ZrCo2Si3 (I4/mmm)

This crystal was modelled from ZrNi2Si3 (I4/mmm; itself a constructed crystal) by replacing Ni by Pd, then replacing Pd by Co.

Method
We optimised the atoms and lattice with plane-wave r2SCAN in VASP, keeping the symmetry. For comparison we relaxed it with PBEsol (VASP) and the machine-learned potential SevenNet-l3i5.

Computing times, on virtual CPUs of a shared AMD EPYC server
Method | k-points | One run
r2SCAN (VASP) | 8×8×8 | 4.1 min on 8 CPUs
PBEsol (VASP) | 8×8×8 | 4.4 min on 2 CPUs
SevenNet-l3i5 | n/a | 1.1 s on 1 CPU
One run is the wall time to compute the 12-atom cell from scratch, at fixed geometry with those k-points, plus any analysis of its bands, orbitals and charges, which differs between methods.

The properties listed below are for a state with no moment on Co. The density of states is a broadened average over interpolated bands, and can be 20% or more from the value at the Fermi level itself.

Structure
The crystal is tetragonal (I4/mmm). Its primitive cell in fractional coordinates:
a, b, c = 3.784, 3.784, 11.87 Å; α, β, γ = 99.17°, 80.83°, 90°
Si 0.3045 0.6955 0.391
Si 0.6955 0.3045 0.609
Si 0.5515 0.9485 0.897
Si 0.4485 0.0515 0.103
Si 0.0515 0.4485 0.897
Si 0.9485 0.5515 0.103
Co 0.75 0.75 0.5
Co 0.25 0.25 0.5
Co 0.4004 0.5996 0.1991
Co 0.5996 0.4004 0.8009
Zr 0.1526 0.8474 0.6949
Zr 0.8474 0.1526 0.3051

Properties
Property | r2SCAN | PBEsol | SevenNet-l3i5
Formation energy (eV/atom) | −0.627 | −0.764 | −0.705
Volume per atom (Å³) | 13.80 | 13.66 | 14.00
Bulk modulus (GPa) | n/a | n/a | 166
Density of states within 0.4 eV of E_F (states/eV per atom) | 0.51 | 0.58 | n/a

It has no band gap in r2SCAN, and the states at the Fermi level are mainly Co d and Zr d.

Stability
At 0 K, SevenNet-l3i5 finds no imaginary vibration in a supercell of 48 atoms.